Relaxed structures from a DFT study of [Al(NMe2)3]2 adsorbed on hydroxylated α-Al2O3(0001), with 15.3 bridging OH per nm²

They can include metastable forms and reference structures, such as a clean host or a free molecule. Learned potentials proposed many of the starting structures, and made any amorphous part.

The free adsorbate (Al2C12H36N6), relaxed in r2SCAN+rVV10:
56
Al2C12H36N6
Al -1.146 0.265 -0.8
C -2.149 -2.33 0.071
N -2.299 -1.112 -0.69
C -3.55 -1.1 -1.417
H -1.208 -2.333 0.628
H -2.16 -3.224 -0.575
H -2.967 -2.463 0.799
H -3.623 -1.941 -2.125
H -4.418 -1.179 -0.742
H -3.655 -0.174 -1.987
C -1.533 1.596 -3.292
N -1.647 1.639 -1.853
C -2.579 2.66 -1.435
H -2.513 1.479 -3.783
H -1.08 2.513 -3.702
H -0.914 0.754 -3.614
H -3.565 2.544 -1.915
H -2.225 3.674 -1.68
H -2.745 2.624 -0.355
C 0.774 -1.645 -1.854
N 0.681 -0.333 -1.191
C 1.492 0.636 -1.964
H 1.809 -2.006 -1.872
H 0.429 -1.571 -2.891
H 0.15 -2.374 -1.344
H 1.223 0.599 -3.023
H 2.56 0.42 -1.866
H 1.311 1.653 -1.617
Al 1.161 -0.178 0.715
C 3.09 2.07 0.677
N 2.679 0.739 1.056
C 3.752 0.083 1.78
H 2.311 2.599 0.127
H 3.342 2.685 1.555
H 3.987 2.055 0.037
H 4.008 0.622 2.706
H 4.674 0.029 1.179
H 3.471 -0.935 2.05
C 0.967 -1.656 3.067
N 1.05 -1.736 1.622
C 1.379 -3.084 1.223
H 1.876 -2.049 3.551
H 0.117 -2.232 3.468
H 0.853 -0.622 3.403
H 2.309 -3.435 1.702
H 0.592 -3.801 1.505
H 1.522 -3.163 0.146
C -0.273 2.314 1.067
N -0.506 0.858 0.957
C -1.368 0.446 2.083
H -1.213 2.839 1.26
H 0.419 2.539 1.884
H 0.135 2.711 0.137
H -0.941 0.77 3.037
H -2.362 0.898 1.989
H -1.481 -0.635 2.101

A slab (Al51C12H57N6O84), relaxed in r2SCAN+rVV10 with the first 35 atoms held:
210
Lattice="12.5758 0 0 -6.2879 10.891 0 0 0 31" pbc="T T F"
Al 0.001 0 5
Al 8.085 1.556 5
Al 3.594 3.112 5
Al -0.897 4.668 5
Al 7.187 6.224 5
Al 2.696 7.78 5
Al -1.796 9.335 5
O 11.002 0.59 5.137
O 1.299 1.069 5.137
O 3.871 1.453 5.137
O 6.511 2.146 5.137
O 9.383 2.625 5.137
O -0.621 3.009 5.137
O 2.019 3.702 5.137
O 4.892 4.181 5.137
O 7.464 4.565 5.137
O -2.472 5.258 5.137
O 0.401 5.737 5.137
O 2.972 6.121 5.137
O 5.612 6.814 5.137
O -4.091 7.293 5.137
O -1.519 7.677 5.137
O 1.121 8.369 5.137
O 3.994 8.848 5.137
O 6.565 9.233 5.137
O -3.37 9.925 5.137
O -0.498 10.404 5.137
O 2.074 10.789 5.137
Al 5.391 1.038 6.002
Al 0.899 2.594 6.002
Al 8.984 4.149 6.002
Al 4.492 5.705 6.002
Al 0.001 7.261 6.002
Al -4.49 8.817 6.002
Al 3.594 10.373 6.002
Al 2.695 0.52 6.282
Al 10.78 2.075 6.281
Al 6.288 3.631 6.281
Al 1.797 5.187 6.281
Al -2.694 6.743 6.28
Al 5.391 8.299 6.281
Al 0.899 9.854 6.28
O 4.274 0.066 7.282
O 6.788 0.559 7.278
O 9.598 0.933 7.278
O -0.216 1.622 7.281
O 2.298 2.115 7.279
O 5.105 2.488 7.281
O 7.868 3.177 7.281
O 10.382 3.67 7.278
O 0.615 4.045 7.278
O 3.377 4.733 7.281
O 5.891 5.226 7.278
O 8.699 5.6 7.279
O -1.115 6.289 7.279
O 1.4 6.783 7.277
O 4.209 7.156 7.278
O 6.97 7.845 7.281
O -3.093 8.339 7.278
O -0.283 8.713 7.278
O 2.48 9.401 7.279
O 4.993 9.895 7.279
O -4.774 10.268 7.28
Al -0.896 4.666 8.148
Al 2.698 7.778 8.149
Al -1.796 9.335 8.149
Al 0.003 0 8.153
Al 8.086 1.554 8.151
Al 3.594 3.111 8.154
Al 7.187 6.223 8.151
Al 5.384 1.04 8.613
Al 0.897 2.591 8.613
Al 8.979 4.149 8.611
Al 4.49 5.704 8.612
Al -0.001 7.263 8.608
Al -4.493 8.82 8.614
Al 3.594 10.374 8.61
O 8.362 0.122 9.46
O 11.186 0.478 9.467
O 1.113 0.963 9.469
O 3.866 1.675 9.472
O 6.693 2.033 9.47
O 9.197 2.521 9.467
O -0.621 3.234 9.465
O 2.2 3.59 9.468
O 4.705 4.074 9.466
O 7.461 4.788 9.465
O -2.289 5.145 9.466
O 0.214 5.635 9.463
O 2.971 6.346 9.461
O 5.796 6.701 9.468
O 8.298 7.188 9.465
O -1.522 7.899 9.458
O 1.309 8.258 9.462
O 3.809 8.744 9.466
O 6.565 9.456 9.467
O -3.189 9.812 9.478
O -0.685 10.299 9.462
Al 2.694 0.518 10.413
Al 10.781 2.073 10.387
Al 6.287 3.629 10.391
Al 1.798 5.187 10.38
Al -2.695 6.74 10.377
Al 5.392 8.297 10.388
Al 0.903 9.854 10.375
Al 12.554 0.019 10.723
Al 8.063 1.578 10.723
Al 3.568 3.124 10.727
Al -0.922 4.687 10.717
Al 7.165 6.243 10.722
Al 2.675 7.802 10.72
Al -1.813 9.352 10.717
O -0.263 8.869 11.546
O 6.939 0.44 11.602
H 4.816 0.606 11.64
O 9.604 1.1 11.569
O -0.425 1.542 11.625
O 2.447 2.001 11.614
H 0.335 2.149 11.646
O 5.113 2.659 11.576
O 7.662 3.097 11.632
O -2.044 3.556 11.611
O 0.618 4.229 11.577
O 3.175 4.662 11.612
O 6.041 5.112 11.613
H 3.93 5.275 11.63
O 8.707 5.769 11.568
O -1.317 6.212 11.624
O 1.553 6.67 11.614
H -0.562 6.824 11.633
O 4.215 7.322 11.568
O 6.762 7.763 11.627
O -2.928 8.215 11.618
O 2.273 9.322 11.628
O 5.137 9.779 11.607
O -4.775 10.445 11.59
O -2.212 10.866 11.633
H 8.416 3.711 11.654
H 7.508 8.386 11.661
H 3.028 9.936 11.65
H 7.339 0.143 12.423
H -1.642 3.272 12.436
H 6.438 4.826 12.439
H 1.97 6.38 12.429
H -2.496 7.873 12.405
H 5.526 9.507 12.443
H 9.772 1.361 12.474
H 2.725 1.778 12.516
H 5.245 2.946 12.479
H 0.741 4.572 12.463
H 8.866 6.034 12.473
H 4.388 7.579 12.473
H -0.057 9.083 12.454
H -4.641 10.754 12.488
H 1.062 2.866 13.675
H 3.267 3.739 13.746
H -1.763 9.435 13.667
H 5.346 0.905 13.766
H -3.982 9.037 13.873
H 6.854 9.121 14.078
H 6.691 0.143 14.633
H 0.616 1.438 14.601
C 1.233 2.338 14.62
C -4.769 9.042 14.626
C 3.432 3.218 14.698
H -0.436 8.889 14.728
C -1.458 9.29 14.707
C 5.712 0.62 14.755
N 2.646 1.997 14.77
H 4.501 3.013 14.786
H 7.792 8.05 15.113
H -2.11 8.558 15.18
H 5.87 1.51 15.366
H 0.872 2.99 15.435
N -1.512 10.579 15.424
H 3.173 3.931 15.5
N -4.62 10.124 15.572
Al 2.995 0.459 15.685
H 5.859 10.349 15.718
H 1.411 10.153 16.396
C -5.825 10.261 16.361
H 0.489 0.263 16.989
H 8.462 0.745 16.988
H 6.579 9.395 17.023
H 4.653 2.468 17.108
H -3.49 8.503 17.081
H -2.515 7.025 17.188
C 1.568 10.765 17.289
Al -1.256 10.43 17.364
N 3.503 0.743 17.585
H 2.998 2.81 17.637
C -2.772 7.964 17.707
C 3.865 2.161 17.795
N 6.598 0.259 17.887
N -1.606 8.772 17.972
H 2.189 10.168 17.979
H -0.306 7.135 18.332
H -4.055 10.214 18.511
H -3.29 7.674 18.637
C 2.585 0.34 18.666
H 1.719 1.009 18.714
H 4.232 2.323 18.813
C -0.658 8.066 18.806
H 7.323 1.888 19.039
H 0.216 8.689 19.007
C 6.805 0.922 19.153
H 3.093 0.382 19.636
H 5.855 1.118 19.656
H 7.415 0.315 19.843
H -1.098 7.78 19.775

A slab (Al51C12H57N6O84), relaxed in r2SCAN+rVV10 with the first 35 atoms held:
210
Lattice="12.5758 0 0 -6.2879 10.891 0 0 0 31" pbc="T T F"
Al 0.001 0 5
Al 8.085 1.556 5
Al 3.594 3.112 5
Al -0.897 4.668 5
Al 7.187 6.224 5
Al 2.696 7.78 5
Al -1.796 9.335 5
O 11.002 0.59 5.137
O 1.299 1.069 5.137
O 3.871 1.453 5.137
O 6.511 2.146 5.137
O 9.383 2.625 5.137
O -0.621 3.009 5.137
O 2.019 3.702 5.137
O 4.892 4.181 5.137
O 7.464 4.565 5.137
O -2.472 5.258 5.137
O 0.401 5.737 5.137
O 2.972 6.121 5.137
O 5.612 6.814 5.137
O -4.091 7.293 5.137
O -1.519 7.677 5.137
O 1.121 8.369 5.137
O 3.994 8.848 5.137
O 6.565 9.233 5.137
O -3.37 9.925 5.137
O -0.498 10.404 5.137
O 2.074 10.789 5.137
Al 5.391 1.038 6.002
Al 0.899 2.594 6.002
Al 8.984 4.149 6.002
Al 4.492 5.705 6.002
Al 0.001 7.261 6.002
Al -4.49 8.817 6.002
Al 3.594 10.373 6.002
Al 2.697 0.519 6.282
Al 10.779 2.075 6.281
Al 6.288 3.631 6.282
Al 1.798 5.185 6.28
Al -2.694 6.742 6.281
Al 5.39 8.299 6.281
Al 0.898 9.855 6.28
O 4.277 0.063 7.281
O 6.79 0.56 7.281
O 9.595 0.934 7.279
O -0.213 1.619 7.28
O 2.303 2.113 7.277
O 5.106 2.488 7.281
O 7.865 3.182 7.282
O 10.382 3.67 7.273
O 0.619 4.043 7.277
O 3.376 4.734 7.281
O 5.889 5.231 7.279
O 8.698 5.602 7.278
O -1.11 6.284 7.279
O 1.402 6.781 7.28
O 4.204 7.158 7.282
O 6.969 7.848 7.282
O -3.09 8.336 7.276
O -0.282 8.71 7.279
O 2.476 9.404 7.28
O 4.992 9.895 7.278
O -4.773 10.265 7.279
Al -0.895 4.66 8.147
Al 2.693 7.785 8.149
Al 8.083 1.562 8.159
Al 3.596 3.111 8.157
Al 7.186 6.227 8.152
Al -1.794 9.332 8.15
Al -6.285 10.89 8.151
Al 5.393 1.035 8.613
Al 0.905 2.583 8.61
Al 8.977 4.155 8.61
Al 4.489 5.708 8.61
Al 0.005 7.251 8.607
Al -4.49 8.819 8.613
Al 3.591 10.384 8.608
O -0.617 3.231 9.449
O 8.362 0.126 9.471
O 11.186 0.485 9.467
O 1.132 0.954 9.462
O 3.877 1.654 9.475
O 6.695 2.038 9.472
O 9.197 2.524 9.454
O 2.211 3.567 9.467
O 4.699 4.079 9.463
O 7.455 4.81 9.463
O -2.285 5.14 9.459
O 0.222 5.625 9.474
O 2.967 6.333 9.475
O 5.787 6.718 9.472
O 8.303 7.189 9.462
O -1.513 7.873 9.46
O 1.306 8.248 9.471
O 3.8 8.75 9.461
O 6.561 9.467 9.466
O -3.177 9.792 9.471
O -0.681 10.291 9.468
Al 2.716 0.486 10.411
Al 10.783 2.091 10.389
Al 6.29 3.661 10.374
Al 1.808 5.155 10.379
Al -2.691 6.716 10.387
Al 5.382 8.333 10.383
Al 0.911 9.872 10.379
Al 0.005 0.043 10.718
Al 8.103 1.599 10.739
Al 3.588 3.072 10.738
Al -0.915 4.654 10.719
Al 7.172 6.284 10.724
Al 2.692 7.768 10.716
Al -1.788 9.288 10.718
O 6.903 0.516 11.604
O 9.626 1.23 11.633
O -0.396 1.568 11.589
O 2.481 1.952 11.626
H 0.348 2.192 11.606
O 5.149 2.794 11.618
O 7.666 3.147 11.586
O 10.51 3.568 11.568
H 8.425 3.752 11.634
O 0.637 4.202 11.557
O 3.16 4.618 11.616
H 4.008 5.079 11.649
O 5.971 5.207 11.603
O 8.692 5.77 11.57
O -1.324 6.159 11.641
H -0.502 6.662 11.646
O 1.522 6.681 11.632
O 4.226 7.47 11.629
O 6.762 7.817 11.602
O -2.918 8.178 11.597
H 7.503 8.446 11.643
O -0.236 8.996 11.614
O 2.263 9.301 11.609
O 5.079 9.87 11.6
O -4.769 10.421 11.58
O -2.215 10.794 11.638
H 4.903 0.391 11.684
H 3.115 9.749 11.663
H 5.587 1.963 11.831
H 10.04 0.404 11.895
H 4.661 6.657 11.905
H 0.207 8.209 11.94
H 10.715 3.213 12.435
H 6.254 4.812 12.434
H 5.351 9.488 12.44
H 7.191 0.16 12.45
H 2.743 1.738 12.533
H 0.789 4.383 12.484
H 8.857 6.01 12.482
H 1.911 6.417 12.471
H -2.568 7.924 12.454
H -4.62 10.692 12.489
H -0.831 10.185 13.712
H 0.639 1.913 13.811
H 2.388 3.596 13.76
H -3.002 9.641 13.773
H 5.193 1.88 13.853
H -4.599 8.953 14.088
H 6.836 1.582 14.439
C -3.594 9.104 14.519
H -3.156 8.092 14.631
C 5.792 1.696 14.747
C 2.725 3.227 14.737
C -0.489 10.186 14.75
C 1.033 1.568 14.774
H 3.789 3.458 14.796
H 0.608 10.154 14.751
H 0.81 0.501 14.864
N 2.472 1.804 14.879
H -0.85 9.281 15.235
H 5.745 2.577 15.39
N 5.322 0.494 15.473
H 2.208 3.822 15.51
H 0.465 2.094 15.561
N -3.644 9.817 15.774
Al 3.4 0.567 15.853
H 8.203 1.421 16.208
H 6.988 9.095 16.176
C -4.604 9.207 16.662
H 8.352 3.038 16.908
H -4.295 8.196 16.978
C 8.173 1.977 17.148
H 4.254 3.072 17.082
H -1.898 8.751 17.198
Al 5.729 0.501 17.384
H -0.443 7.75 17.354
H -4.756 9.8 17.563
N 3.872 1.073 17.7
H 9.033 1.638 17.75
N 6.918 1.776 17.835
H 2.645 2.813 17.776
C -1.031 8.55 17.835
C 3.701 2.534 17.852
N -0.247 9.744 18.038
H 1.564 8.711 18.419
H 4.076 2.869 18.823
H -1.403 8.133 18.786
H -2.935 10.225 18.789
C 3.232 0.413 18.852
H 2.164 0.652 18.901
C 0.908 9.475 18.867
H 1.499 10.382 19.009
C 6.926 2.408 19.134
H 6.991 3.506 19.064
H 6.018 2.168 19.694
H 3.692 0.751 19.787
H 7.779 2.077 19.751
H 0.62 9.099 19.863

A slab (Al51C12H57N6O84), relaxed in r2SCAN+rVV10 with the first 35 atoms held:
210
Lattice="12.5758 0 0 -6.2879 10.891 0 0 0 31" pbc="T T F"
Al 0.001 0 5
Al 8.085 1.556 5
Al 3.594 3.112 5
Al -0.897 4.668 5
Al 7.187 6.224 5
Al 2.696 7.78 5
Al -1.796 9.335 5
O 11.002 0.59 5.137
O 1.299 1.069 5.137
O 3.871 1.453 5.137
O 6.511 2.146 5.137
O 9.383 2.625 5.137
O -0.621 3.009 5.137
O 2.019 3.702 5.137
O 4.892 4.181 5.137
O 7.464 4.565 5.137
O -2.472 5.258 5.137
O 0.401 5.737 5.137
O 2.972 6.121 5.137
O 5.612 6.814 5.137
O -4.091 7.293 5.137
O -1.519 7.677 5.137
O 1.121 8.369 5.137
O 3.994 8.848 5.137
O 6.565 9.233 5.137
O -3.37 9.925 5.137
O -0.498 10.404 5.137
O 2.074 10.789 5.137
Al 5.391 1.038 6.002
Al 0.899 2.594 6.002
Al 8.984 4.149 6.002
Al 4.492 5.705 6.002
Al 0.001 7.261 6.002
Al -4.49 8.817 6.002
Al 3.594 10.373 6.002
Al 2.696 0.519 6.281
Al 10.78 2.075 6.28
Al 6.289 3.631 6.281
Al 1.797 5.187 6.281
Al -2.694 6.742 6.282
Al 5.391 8.298 6.281
Al 0.898 9.854 6.28
O 4.275 0.065 7.282
O 6.789 0.558 7.277
O 9.597 0.933 7.278
O -0.216 1.622 7.279
O 2.298 2.116 7.278
O 5.106 2.489 7.278
O 7.868 3.177 7.28
O 10.382 3.671 7.278
O 0.615 4.045 7.279
O 3.377 4.733 7.281
O 5.891 5.227 7.279
O 8.699 5.6 7.279
O -1.115 6.289 7.281
O 1.399 6.782 7.278
O 4.208 7.156 7.279
O 6.97 7.845 7.282
O -3.093 8.339 7.279
O -0.284 8.712 7.279
O 2.479 9.4 7.28
O 4.993 9.894 7.278
O -4.774 10.268 7.278
Al 0.003 0 8.147
Al 8.085 1.555 8.149
Al 2.695 7.778 8.15
Al 3.595 3.11 8.151
Al -0.897 4.667 8.151
Al 7.188 6.222 8.153
Al -1.795 9.332 8.154
Al 5.387 1.036 8.611
Al 0.897 2.597 8.61
Al 8.981 4.15 8.611
Al 4.49 5.707 8.611
Al -0.005 7.262 8.613
Al -4.492 8.815 8.612
Al 3.591 10.373 8.61
O 8.36 0.119 9.463
O 11.186 0.481 9.462
O 1.113 0.968 9.465
O 3.869 1.679 9.463
O 6.693 2.032 9.465
O 9.197 2.519 9.463
O -0.622 3.233 9.463
O 2.204 3.59 9.47
O 4.706 4.078 9.467
O 7.463 4.787 9.464
O -2.292 5.144 9.472
O 0.216 5.63 9.463
O 2.971 6.344 9.464
O 5.796 6.699 9.472
O 8.299 7.184 9.466
O -1.525 7.9 9.464
O 1.305 8.256 9.467
O 3.807 8.742 9.462
O 6.566 9.459 9.464
O -3.191 9.813 9.473
O -0.685 10.298 9.466
Al 2.698 0.52 10.385
Al 10.779 2.074 10.383
Al 6.289 3.629 10.383
Al 1.798 5.186 10.388
Al -2.697 6.738 10.403
Al 5.392 8.297 10.383
Al 0.899 9.851 10.387
Al 12.552 0.023 10.714
Al 8.062 1.572 10.717
Al 3.572 3.135 10.723
Al -0.918 4.689 10.72
Al 7.172 6.239 10.725
Al 2.674 7.799 10.72
Al -1.819 9.352 10.728
O 6.936 0.444 11.607
H 4.828 0.601 11.642
O 9.602 1.102 11.568
O -0.424 1.541 11.628
O 2.454 2 11.619
H 0.325 2.161 11.649
O 5.115 2.659 11.57
O 7.667 3.099 11.613
O -2.042 3.554 11.61
H 8.419 3.716 11.62
O 0.622 4.21 11.568
O 3.172 4.655 11.63
O 6.051 5.11 11.626
O 8.703 5.783 11.595
O -1.312 6.214 11.614
O 1.55 6.668 11.61
H -0.562 6.832 11.639
O 4.216 7.325 11.571
O 6.771 7.775 11.615
O -2.948 8.224 11.609
H 7.534 8.378 11.626
O -0.273 8.876 11.564
O 2.274 9.32 11.629
O 5.125 9.785 11.588
H 3.027 9.937 11.644
O -4.776 10.454 11.587
O -2.217 10.882 11.62
H 3.923 5.271 11.656
H 7.32 0.16 12.44
H 2.878 1.714 12.432
H -1.643 3.256 12.431
H 6.487 4.801 12.425
H 1.942 6.382 12.438
H 5.478 9.528 12.442
H 9.762 1.372 12.472
H 5.277 2.933 12.472
H 0.787 4.466 12.475
H 8.817 6.037 12.521
H 4.363 7.61 12.473
H -2.598 7.926 12.453
H -0.097 9.104 12.476
H -4.657 10.836 12.458
H 6.938 9.26 13.695
H 8.453 4.102 13.752
H -1.941 5.089 13.787
H 6.171 6.886 13.76
H -3.429 9.54 13.835
H -1.695 9.554 14.075
C -2.66 9.646 14.6
C 8.207 4.619 14.687
H 7.129 4.792 14.69
C -2.196 5.56 14.743
H 4.808 7.571 14.671
C 6.629 9.378 14.737
N 8.95 5.86 14.81
H -1.607 6.476 14.812
C 5.808 7.129 14.762
H 5.598 9.754 14.762
H -2.699 10.683 14.981
H -5.311 10.12 15.215
H 5.691 6.222 15.355
N 6.718 8.083 15.441
H 8.427 3.912 15.505
H -1.878 4.882 15.555
N -2.788 8.662 15.65
Al -4.055 7.374 15.734
H -0.688 8.584 15.87
H 3.754 8.438 16.405
C -1.604 8.667 16.48
H 3.045 6.908 16.941
H 6.923 5.299 17.098
H -1.506 9.595 17.068
H -3.998 10.237 17.109
H 1.258 0.785 17.227
H -1.596 7.831 17.18
C 3.612 7.793 17.276
Al 6.424 8.216 17.378
N 7.99 7.064 17.622
H 8.578 5.018 17.66
C -4.738 10.741 17.737
C 7.682 5.629 17.807
N 4.877 7.441 17.879
H 2.959 8.342 17.975
N 6.701 9.887 17.988
H 11.628 0.583 18.345
H -3.407 8.529 18.597
H 2.051 0.151 18.672
C -3.71 7.492 18.728
H 7.301 5.44 18.814
H -2.813 6.866 18.782
C 5.72 10.553 18.817
H 4.217 5.748 18.979
H 4.868 9.897 19.006
C 4.683 6.737 19.124
H 5.632 6.578 19.64
H -4.233 7.407 19.687
H 4.031 7.296 19.817
H 6.141 10.849 19.792

The free adsorbate (Al2C12H36N6), relaxed in r2SCAN+rVV10:
56
Al2C12H36N6
Al 0.374 -1.188 0.684
C 2.909 0.137 1.249
N 2.035 -1.007 1.352
C 2.657 -2.074 2.106
H 2.442 0.941 0.672
H 3.861 -0.117 0.754
H 3.173 0.545 2.239
H 3.595 -2.414 1.639
H 2.91 -1.759 3.131
H 1.988 -2.935 2.177
C -0.164 -3.96 0.233
N -0.441 -2.765 0.995
C -1.072 -3.085 2.254
H 0.428 -4.691 0.809
H -1.084 -4.477 -0.083
H 0.407 -3.729 -0.67
H -0.486 -3.814 2.838
H -2.076 -3.519 2.12
H -1.182 -2.194 2.878
C 1.553 -0.634 -1.902
N 0.256 -0.643 -1.197
C -0.7 -1.432 -2.005
H 1.432 -0.286 -2.933
H 1.978 -1.643 -1.935
H 2.258 0.02 -1.395
H -0.243 -2.371 -2.328
H -1.011 -0.877 -2.895
H -1.583 -1.686 -1.419
Al -0.467 1.115 -0.656
C -3.161 0.903 -1.872
N -1.956 1.627 -1.54
C -2.076 3.005 -1.98
H -3.113 -0.139 -1.558
H -4.049 1.347 -1.394
H -3.354 0.908 -2.956
H -2.943 3.505 -1.519
H -2.214 3.074 -3.071
H -1.183 3.574 -1.717
C 1.157 3.391 0.275
N 0.845 2.357 -0.683
C 1.47 2.658 -1.955
H 0.88 4.39 -0.101
H 2.235 3.431 0.503
H 0.63 3.244 1.216
H 1.222 3.674 -2.301
H 2.569 2.599 -1.904
H 1.139 1.968 -2.736
C -2.211 0.007 1.27
N -0.774 0.338 1.13
C -0.356 1.09 2.326
H -2.404 -0.453 2.242
H -2.83 0.905 1.179
H -2.519 -0.705 0.505
H -0.924 2.022 2.425
H -0.531 0.495 3.229
H 0.705 1.323 2.278
